Relaxed crystal structures

RaZr6O13 (P-1), relaxed in r2SCANh:
{"group": "P-1", "cell": {"a": 7.921, "b": 8.028, "c": 10.593, "alpha": 72.51, "beta": 74.05, "gamma": 62.3}, "sites": [["Ra", "2i", 0.1679, 0.0361, 0.129], ["Zr", "2i", 0.0874, 0.162, 0.502], ["Zr", "2i", 0.1729, 0.3781, 0.7515], ["Zr", "2i", 0.2694, 0.5054, 0.2794], ["Zr", "2i", 0.2813, 0.5492, 0.9812], ["Zr", "2i", 0.3725, 0.7283, 0.4967], ["Zr", "2i", 0.4257, 0.9236, 0.7651], ["O", "2i", 0.0454, 0.4223, 0.3756], ["O", "2i", 0.0711, 0.6719, 0.1438], ["O", "2i", 0.1005, 0.8777, 0.5944], ["O", "2i", 0.1149, 0.5539, 0.8711], ["O", "2i", 0.1914, 0.7207, 0.3772], ["O", "2i", 0.2243, 0.1546, 0.6422], ["O", "2i", 0.2367, 0.8293, 0.8924], ["O", "2i", 0.3336, 0.9974, 0.3826], ["O", "2i", 0.3424, 0.2998, 0.1466], ["O", "2i", 0.3645, 0.1374, 0.8558], ["O", "2i", 0.3808, 0.4537, 0.6074], ["O", "2i", 0.4458, 0.5847, 0.1142], ["O", "2i", 0.4854, 0.2707, 0.3684]]}

RaTi6O13 (P-1), relaxed in r2SCANh:
{"group": "P-1", "cell": {"a": 7.496, "b": 7.541, "c": 9.93, "alpha": 72.37, "beta": 74.45, "gamma": 61.01}, "sites": [["Ra", "2i", 0.1766, 0.0324, 0.1291], ["Ti", "2i", 0.091, 0.1552, 0.5029], ["Ti", "2i", 0.1818, 0.3705, 0.7505], ["Ti", "2i", 0.2542, 0.5068, 0.2796], ["Ti", "2i", 0.2936, 0.5385, 0.9816], ["Ti", "2i", 0.3692, 0.7241, 0.5023], ["Ti", "2i", 0.4205, 0.9149, 0.7649], ["O", "2i", 0.0477, 0.4138, 0.374], ["O", "2i", 0.0641, 0.6728, 0.1415], ["O", "2i", 0.1022, 0.8733, 0.5977], ["O", "2i", 0.1375, 0.5321, 0.8741], ["O", "2i", 0.1922, 0.708, 0.3782], ["O", "2i", 0.2206, 0.1507, 0.6396], ["O", "2i", 0.2443, 0.824, 0.8883], ["O", "2i", 0.3321, 0.9898, 0.3902], ["O", "2i", 0.3468, 0.2931, 0.1421], ["O", "2i", 0.3738, 0.1292, 0.8477], ["O", "2i", 0.382, 0.445, 0.6087], ["O", "2i", 0.444, 0.5831, 0.1161], ["O", "2i", 0.4826, 0.2782, 0.3673]]}

SrTi6O13 (P-1), relaxed in r2SCANh:
{"group": "P-1", "cell": {"a": 7.412, "b": 7.487, "c": 9.767, "alpha": 72.47, "beta": 74.58, "gamma": 60.94}, "sites": [["Sr", "2i", 0.1693, 0.0407, 0.1377], ["Ti", "2i", 0.0928, 0.1563, 0.5032], ["Ti", "2i", 0.1801, 0.3728, 0.7535], ["Ti", "2i", 0.2567, 0.5096, 0.279], ["Ti", "2i", 0.2868, 0.5452, 0.9798], ["Ti", "2i", 0.3692, 0.7257, 0.5033], ["Ti", "2i", 0.4211, 0.9183, 0.7735], ["O", "2i", 0.0472, 0.4158, 0.3753], ["O", "2i", 0.0626, 0.6756, 0.1401], ["O", "2i", 0.1011, 0.8744, 0.6018], ["O", "2i", 0.1206, 0.555, 0.8696], ["O", "2i", 0.1888, 0.7185, 0.3733], ["O", "2i", 0.2277, 0.1528, 0.6396], ["O", "2i", 0.2327, 0.8352, 0.8918], ["O", "2i", 0.3297, 0.9904, 0.3834], ["O", "2i", 0.3417, 0.291, 0.1369], ["O", "2i", 0.3683, 0.1332, 0.8613], ["O", "2i", 0.3813, 0.447, 0.6093], ["O", "2i", 0.4453, 0.5822, 0.1174], ["O", "2i", 0.4837, 0.2734, 0.3655]]}

BaZr6O13 (P-1), relaxed in r2SCANh:
{"group": "P-1", "cell": {"a": 7.903, "b": 8.007, "c": 10.534, "alpha": 72.61, "beta": 74.07, "gamma": 62.36}, "sites": [["Ba", "2i", 0.1581, 0.0425, 0.1321], ["Zr", "2i", 0.0882, 0.162, 0.5022], ["Zr", "2i", 0.1714, 0.3792, 0.7524], ["Zr", "2i", 0.2706, 0.5053, 0.2799], ["Zr", "2i", 0.2801, 0.5498, 0.981], ["Zr", "2i", 0.3727, 0.7291, 0.4965], ["Zr", "2i", 0.4256, 0.9248, 0.7685], ["O", "2i", 0.0456, 0.4227, 0.3762], ["O", "2i", 0.0717, 0.6724, 0.1442], ["O", "2i", 0.1, 0.878, 0.5956], ["O", "2i", 0.1094, 0.561, 0.8702], ["O", "2i", 0.1902, 0.7234, 0.376], ["O", "2i", 0.227, 0.1551, 0.6419], ["O", "2i", 0.2327, 0.832, 0.8931], ["O", "2i", 0.3327, 0.9975, 0.3801], ["O", "2i", 0.3413, 0.2992, 0.1455], ["O", "2i", 0.3588, 0.1397, 0.8608], ["O", "2i", 0.3807, 0.4542, 0.6077], ["O", "2i", 0.4465, 0.5841, 0.1143], ["O", "2i", 0.4866, 0.2686, 0.3676]]}
